Relaxed crystal structures

LiNi2Cu3 (R-3m), relaxed in r2SCAN+rVV10:
{"group": "R-3m", "cell": {"a": 4.952, "c": 18.428}, "sites": [["Li", "6c", 0, 0, 0.224], ["Ni", "3a", 0, 0, 0], ["Ni", "9e", 0.5, 0, 0], ["Cu", "18h", 0.1662, 0.8338, 0.5566]]}

La3Pd2Cu3 (Cmcm), relaxed in r2SCAN+rVV10:
{"group": "Cmcm", "cell": {"a": 4.2, "b": 10.697, "c": 15.805}, "sites": [["La", "4c", 0, 0.1119, 0.25], ["La", "8f", 0, 0.3807, 0.091], ["Pd", "8f", 0, 0.3174, 0.6154], ["Cu", "4c", 0, 0.826, 0.25], ["Cu", "8f", 0, 0.0883, 0.0477]]}

La3Pd2Cu3 (P-62m), relaxed in r2SCAN+rVV10:
{"group": "P-62m", "cell": {"a": 6.895, "c": 4.186}, "sites": [["La", "3g", 0.3631, 0, 0.5], ["Pd", "2c", "1/3", "2/3", 0], ["Cu", "3f", 0.7754, 0, 0]]}

LiNi2Cu3 (Pmma), relaxed in r2SCAN+rVV10:
{"group": "Pmma", "cell": {"a": 3.512, "b": 3.563, "c": 10.645}, "sites": [["Li", "2e", 0.25, 0, 0.0883], ["Cu", "2f", 0.25, 0.5, 0.9119], ["Cu", "2e", 0.25, 0, 0.7419], ["Cu", "2f", 0.25, 0.5, 0.257], ["Ni", "2e", 0.25, 0, 0.423], ["Ni", "2f", 0.25, 0.5, 0.5774]]}

LiNi2Cu3 (P4mm), relaxed in r2SCAN+rVV10:
{"group": "P4mm", "cell": {"a": 3.514, "c": 10.698}, "sites": [["Li", "1a", 0, 0, 0], ["Cu", "1b", 0.5, 0.5, -0.0006], ["Cu", "2c", 0.5, 0, 0.1705], ["Li", "1b", 0.5, 0.5, 0.3402], ["Cu", "1a", 0, 0, 0.3415], ["Cu", "2c", 0.5, 0, 0.512], ["Ni", "1a", 0, 0, 0.6777], ["Ni", "1b", 0.5, 0.5, 0.6785], ["Ni", "2c", 0.5, 0, 0.8324]]}
